Relaxed structures: Fm-3m Pt(111) on P63/mmc AlTi4N3(0001)

13 cells of Pt(111) on 12 of AlTi4N3(0001), with [3-41] along [1-100]; the film is strained by +2.8% and +2.8% in the plane and −3.4% along its normal. The learned potential PET-MAD placed the film on the substrate, for up to three pairs of terminations. DFT then relaxed up to 6 Å on each side of the interface, with the rest of the substrate held and the rest of the film rigid, and the same atoms of each slab alone.

The interface (Al12N36Pt78Ti48), relaxed in r2SCAN+rVV10:
174
Lattice="0 10.3178 0 -8.9354 -5.1589 0 0 0 35.84" pbc="T T F"
Al -5.961 -1.724 6.629
Al -7.45 0.855 6.629
Al -4.472 0.855 6.629
Al -1.493 0.855 6.629
Al -5.961 3.435 6.629
Al -2.982 3.435 6.629
Al -0.004 3.435 6.629
Al -7.45 6.014 6.629
Al -4.472 6.014 6.629
Al -1.493 6.014 6.629
Al -2.982 8.594 6.629
Al -0.004 8.593 6.629
Ti -7.45 -2.581 8.85
Ti -4.472 -2.581 8.85
Ti -5.961 -0.001 8.85
Ti -2.983 -0.001 8.85
Ti -0.004 -0.001 8.85
Ti -7.45 2.578 8.85
Ti -4.472 2.578 8.85
Ti -1.494 2.578 8.85
Ti -5.961 5.158 8.85
Ti -2.983 5.157 8.85
Ti -0.004 5.158 8.85
Ti -1.494 7.737 8.85
N -5.961 -3.44 10.003
N -7.45 -0.861 10.003
N -4.471 -0.86 10.003
N -1.493 -0.861 10.003
N -5.961 1.719 10.003
N -2.982 1.719 10.003
N -0.004 1.719 10.003
N -7.45 4.298 10.003
N -4.471 4.298 10.003
N -1.493 4.298 10.003
N -2.982 6.878 10.003
N -0.004 6.878 10.003
Ti -7.453 -4.3 11.199
Ti -5.964 -1.721 11.199
Ti -2.985 -1.721 11.199
Ti -7.453 0.859 11.199
Ti -4.474 0.859 11.199
Ti -1.496 0.859 11.199
Ti -5.964 3.438 11.199
Ti -2.985 3.438 11.199
Ti -0.007 3.438 11.199
Ti -4.474 6.018 11.199
Ti -1.496 6.018 11.199
Ti -0.007 8.597 11.199
N -7.446 -2.579 12.441
N -4.472 -2.581 12.434
N -5.968 0.002 12.442
N -2.989 -0.004 12.433
N -0.003 0 12.44
N -7.457 2.585 12.445
N -4.48 2.574 12.445
N -1.498 2.572 12.439
N -5.957 5.158 12.445
N -2.988 5.155 12.44
N -0.013 5.163 12.44
N -1.5 7.741 12.434
Ti -8.932 -3.433 13.69
Ti -5.948 -3.431 13.706
Ti -7.47 -0.852 13.69
Ti -4.484 -0.865 13.705
Ti -1.496 -0.855 13.703
Ti -5.989 1.726 13.711
Ti -2.986 1.699 13.699
Ti -7.435 4.312 13.711
Ti -4.472 4.275 13.71
Ti -1.498 4.279 13.689
Ti -2.983 6.873 13.706
Ti -0.022 6.884 13.7
N -5.946 -1.713 14.904
N -4.483 0.823 14.889
N -1.493 0.838 14.9
N -7.488 0.893 14.919
N -2.998 3.39 14.915
N -0.008 3.436 14.902
N -7.405 6.024 14.919
N -4.438 6.027 14.892
N -1.512 6.024 14.902
N -2.983 8.594 14.866
N -0.031 8.619 14.886
N -5.964 3.435 14.958
Ti -8.916 -5.103 16.038
Ti -7.439 -2.558 16.042
Ti -6.031 -0.004 16.039
Ti -1.486 2.551 16.041
Ti -2.95 5.101 16.038
Ti -0.034 5.153 16.043
Ti -3.014 -0.034 16.069
Ti -4.493 2.497 16.069
Ti -7.519 2.635 16.081
Ti -5.882 5.185 16.074
Ti -4.432 7.736 16.086
Ti -1.509 7.774 16.077
Pt -8.712 -3.383 18.125
Pt -7.626 -0.705 18.125
Pt -1.563 4.045 18.13
Pt -5.918 -2.82 18.168
Pt -4.836 0.066 18.185
Pt -2.445 1.312 18.166
Pt -6.671 2 18.231
Pt -4.358 3.501 18.24
Pt -3.642 6.07 18.185
Pt -0.59 6.581 18.172
Pt -2.934 8.588 18.193
Pt -0.407 9.263 18.189
Pt -6.781 4.78 18.259
Pt -4.594 -1.483 20.434
Pt -1.905 -0.481 20.441
Pt -3.928 1.518 20.442
Pt -5.33 6.101 20.446
Pt -2.39 7.018 20.441
Pt -7.364 -2.205 20.474
Pt -6.564 0.51 20.496
Pt -1.187 2.291 20.474
Pt -8.584 2.602 20.452
Pt -5.943 3.406 20.511
Pt -3.122 4.325 20.5
Pt -0.37 5.008 20.473
Pt -8.154 5.411 20.5
Pt -3.47 -0.179 22.642
Pt -4.091 7.331 22.642
Pt -1.341 8.199 22.645
Pt -6.875 -3.772 22.675
Pt -8.93 -1.762 22.682
Pt -6.162 -1.025 22.684
Pt -0.737 0.641 22.684
Pt -8.201 1.021 22.678
Pt -5.494 1.8 22.681
Pt -2.77 2.631 22.676
Pt -7.554 3.811 22.68
Pt -4.79 4.595 22.678
Pt -2.008 5.425 22.684
Pt -8.47 -3.35 24.837
Pt -5.72 -2.556 24.837
Pt -7.782 -0.572 24.837
Pt -5.033 0.222 24.837
Pt -2.284 1.015 24.837
Pt -7.095 2.206 24.837
Pt -4.346 2.999 24.837
Pt -1.596 3.793 24.837
Pt -6.408 4.984 24.837
Pt -3.658 5.777 24.837
Pt -0.909 6.571 24.837
Pt -2.971 8.555 24.837
Pt -0.222 9.349 24.837
Pt -7.328 -2.161 27.007
Pt -4.578 -1.367 27.007
Pt -1.829 -0.573 27.007
Pt -6.64 0.617 27.007
Pt -3.891 1.411 27.007
Pt -1.142 2.205 27.007
Pt -8.702 2.601 27.007
Pt -5.953 3.395 27.007
Pt -3.204 4.189 27.007
Pt -0.454 4.982 27.007
Pt -8.015 5.379 27.007
Pt -5.266 6.173 27.007
Pt -2.516 6.967 27.007
Pt -6.875 -3.749 29.215
Pt -6.188 -0.972 29.215
Pt -3.438 -0.178 29.215
Pt -0.689 0.616 29.215
Pt -8.249 1.013 29.215
Pt -5.5 1.806 29.215
Pt -2.751 2.6 29.215
Pt -0.001 3.393 29.215
Pt -7.562 3.79 29.215
Pt -4.813 4.584 29.215
Pt -2.063 5.378 29.215
Pt -4.125 7.362 29.215
Pt -1.376 8.156 29.215

The strained slab of Fm-3m Pt(111) alone (Pt78), relaxed in r2SCAN+rVV10:
78
Lattice="0 10.3178 0 -8.9354 -5.1589 0 0 0 24" pbc="T T F"
Pt -8.493 -3.365 6.559
Pt -5.744 -2.571 6.559
Pt -7.806 -0.587 6.559
Pt -5.056 0.206 6.559
Pt -2.307 1 6.559
Pt -7.118 2.191 6.559
Pt -4.369 2.984 6.559
Pt -1.62 3.778 6.559
Pt -6.431 4.968 6.559
Pt -3.682 5.762 6.559
Pt -0.932 6.556 6.559
Pt -2.994 8.54 6.559
Pt -0.245 9.334 6.559
Pt -7.341 -2.164 8.77
Pt -4.591 -1.37 8.77
Pt -1.842 -0.576 8.77
Pt -6.654 0.614 8.77
Pt -3.904 1.408 8.77
Pt -1.155 2.202 8.77
Pt -8.716 2.598 8.77
Pt -5.966 3.392 8.77
Pt -3.217 4.186 8.77
Pt -0.467 4.979 8.77
Pt -8.028 5.376 8.77
Pt -5.279 6.17 8.77
Pt -2.53 6.964 8.77
Pt -6.872 -3.749 10.928
Pt -8.934 -1.765 10.928
Pt -6.184 -0.971 10.928
Pt -3.435 -0.178 10.928
Pt -0.686 0.616 10.928
Pt -8.246 1.013 10.928
Pt -5.497 1.807 10.928
Pt -2.748 2.6 10.928
Pt -7.559 3.791 10.928
Pt -4.81 4.584 10.928
Pt -2.06 5.378 10.928
Pt -4.122 7.362 10.928
Pt -1.373 8.156 10.928
Pt -8.471 -3.35 13.087
Pt -5.722 -2.557 13.087
Pt -7.784 -0.572 13.087
Pt -5.034 0.221 13.087
Pt -2.285 1.015 13.087
Pt -7.096 2.205 13.087
Pt -4.347 2.999 13.087
Pt -1.598 3.793 13.087
Pt -6.409 4.983 13.087
Pt -3.66 5.777 13.087
Pt -0.91 6.571 13.087
Pt -2.972 8.555 13.087
Pt -0.223 9.348 13.087
Pt -7.329 -2.161 15.257
Pt -4.58 -1.367 15.257
Pt -1.83 -0.573 15.257
Pt -6.642 0.617 15.257
Pt -3.892 1.411 15.257
Pt -1.143 2.204 15.257
Pt -8.704 2.601 15.257
Pt -5.954 3.395 15.257
Pt -3.205 4.189 15.257
Pt -0.456 4.982 15.257
Pt -8.016 5.379 15.257
Pt -5.267 6.173 15.257
Pt -2.518 6.966 15.257
Pt -6.876 -3.75 17.465
Pt -6.189 -0.972 17.465
Pt -3.439 -0.178 17.465
Pt -0.69 0.616 17.465
Pt -8.251 1.012 17.465
Pt -5.502 1.806 17.465
Pt -2.752 2.6 17.465
Pt -0.003 3.393 17.465
Pt -7.564 3.79 17.465
Pt -4.814 4.584 17.465
Pt -2.065 5.378 17.465
Pt -4.127 7.362 17.465
Pt -1.377 8.155 17.465

The interface (Al12N36Pt78Ti48), relaxed in r2SCAN+rVV10:
174
Lattice="0 10.3178 0 -8.9354 -5.1589 0 0 0 35.84" pbc="T T F"
Ti -7.444 -2.586 6.688
Ti -8.934 -0.006 6.688
Ti -5.955 -0.006 6.688
Ti -2.977 -0.006 6.688
Ti -7.444 2.573 6.688
Ti -4.466 2.573 6.688
Ti -1.487 2.573 6.688
Ti -8.934 5.153 6.688
Ti -5.955 5.153 6.688
Ti -2.977 5.153 6.688
Ti -4.466 7.732 6.688
Ti -1.487 7.732 6.688
N -8.934 -1.72 7.822
N -5.956 -1.72 7.822
N -7.445 0.859 7.822
N -4.466 0.859 7.822
N -1.488 0.859 7.822
N -8.934 3.439 7.822
N -5.956 3.439 7.822
N -2.977 3.439 7.822
N -7.445 6.018 7.822
N -4.466 6.018 7.822
N -1.488 6.018 7.822
N -2.977 8.597 7.822
Ti -7.446 -0.861 9.053
Ti -4.467 -0.861 9.053
Ti -5.956 1.719 9.053
Ti -2.978 1.719 9.053
Ti 0.001 1.719 9.053
Ti -7.446 4.298 9.053
Ti -4.467 4.298 9.053
Ti -1.489 4.298 9.053
Ti -5.956 6.877 9.053
Ti -2.978 6.877 9.053
Ti 0.001 6.878 9.053
Ti -1.489 9.457 9.053
N -7.442 -2.581 10.291
N -8.931 -0.001 10.291
N -5.953 -0.001 10.291
N -2.974 -0.001 10.291
N -7.442 2.578 10.291
N -4.463 2.578 10.291
N -1.485 2.578 10.291
N -8.931 5.158 10.291
N -5.953 5.158 10.291
N -2.974 5.158 10.291
N -4.463 7.737 10.291
N -1.485 7.737 10.291
Ti -7.442 -4.294 11.545
Ti -5.952 -1.722 11.546
Ti -7.442 0.856 11.543
Ti -4.454 0.859 11.545
Ti -8.93 3.44 11.543
Ti -5.947 3.438 11.543
Ti -4.459 6.016 11.546
Ti -1.486 6.011 11.545
Ti -2.972 8.598 11.546
Ti -8.928 -1.72 11.552
Ti -1.482 0.859 11.55
Ti -2.972 3.438 11.551
N -4.457 -0.859 12.748
N -8.928 1.711 12.732
N -5.947 1.721 12.732
N -7.444 4.298 12.731
N -5.955 6.877 12.749
N -2.971 6.871 12.749
N -8.923 -3.446 12.761
N -7.438 -0.854 12.759
N -2.978 1.714 12.761
N -4.47 4.295 12.759
N -1.482 4.303 12.762
N -1.477 9.447 12.758
Ti -7.437 -2.577 13.911
Ti -8.927 0.013 13.909
Ti -5.936 0.018 13.877
Ti -2.967 -0.01 13.908
Ti -7.44 2.575 13.867
Ti -4.477 2.57 13.904
Ti -1.482 2.575 13.879
Ti -8.915 5.145 13.901
Ti -5.977 5.157 13.881
Ti -2.979 5.155 13.911
Ti -4.461 7.735 13.872
Ti -1.47 7.71 13.88
Al -5.804 -1.586 16.078
Al -7.346 0.913 16.085
Al -1.369 0.875 16.094
Al -8.913 3.338 16.085
Al -2.999 3.31 16.098
Al -6.027 3.476 16.089
Al -0.082 3.507 16.103
Al -4.662 6.091 16.08
Al -2.937 8.398 16.077
Al -7.489 -4.05 16.342
Al -4.205 0.764 16.329
Al -1.685 5.845 16.338
Pt -8.716 0.062 17.966
Pt -5.934 0.172 18.012
Pt -7.435 2.577 18.037
Pt -4.621 2.718 17.985
Pt -6.085 5.079 18.015
Pt -1.34 7.654 18.011
Pt -0.048 10.087 17.986
Pt -8.771 -2.74 18.228
Pt -6.104 -2.548 18.241
Pt -3.602 -1.157 18.238
Pt -2.418 1.241 18.219
Pt -2.169 4.061 18.218
Pt -3.644 6.291 18.228
Pt -8.233 -4.507 20.421
Pt -2.069 -0.201 20.446
Pt -7.069 0.981 20.369
Pt -4.235 1.65 20.421
Pt -6.241 3.684 20.369
Pt -3.591 4.47 20.444
Pt -0.896 5.416 20.411
Pt -0.06 8.216 20.366
Pt -7.709 -1.705 20.453
Pt -5.036 -1.019 20.487
Pt -1.478 2.579 20.477
Pt -5.511 6.444 20.488
Pt -2.814 7.459 20.481
Pt -7.183 -3.358 22.628
Pt -6.551 -0.579 22.647
Pt -3.753 0.156 22.628
Pt -0.984 0.987 22.636
Pt -8.604 1.393 22.6
Pt -5.845 2.137 22.607
Pt -3.098 2.926 22.637
Pt -0.357 3.786 22.635
Pt -7.867 4.159 22.604
Pt -5.153 4.897 22.648
Pt -2.43 5.743 22.624
Pt -4.452 7.726 22.646
Pt -1.66 8.531 22.643
Pt -8.811 -2.995 24.794
Pt -6.062 -2.201 24.794
Pt -3.313 -1.407 24.794
Pt -8.124 -0.217 24.794
Pt -5.375 0.577 24.794
Pt -2.625 1.37 24.794
Pt -7.437 2.561 24.794
Pt -4.687 3.355 24.794
Pt -1.938 4.148 24.794
Pt -6.749 5.339 24.794
Pt -4 6.133 24.794
Pt -1.251 6.926 24.794
Pt -0.563 9.704 24.794
Pt -8.357 -4.583 26.964
Pt -7.669 -1.805 26.964
Pt -4.92 -1.012 26.964
Pt -2.171 -0.218 26.964
Pt -6.982 0.973 26.964
Pt -4.233 1.766 26.964
Pt -1.483 2.56 26.964
Pt -6.295 3.75 26.964
Pt -3.545 4.544 26.964
Pt -0.796 5.338 26.964
Pt -5.607 6.528 26.964
Pt -2.858 7.322 26.964
Pt -0.108 8.116 26.964
Pt -7.216 -3.394 29.171
Pt -6.529 -0.616 29.171
Pt -3.78 0.177 29.171
Pt -1.03 0.971 29.171
Pt -8.591 1.368 29.171
Pt -5.842 2.162 29.171
Pt -3.092 2.955 29.171
Pt -0.343 3.749 29.171
Pt -7.904 4.146 29.171
Pt -5.154 4.939 29.171
Pt -2.405 5.733 29.171
Pt -4.467 7.717 29.171
Pt -1.718 8.511 29.171
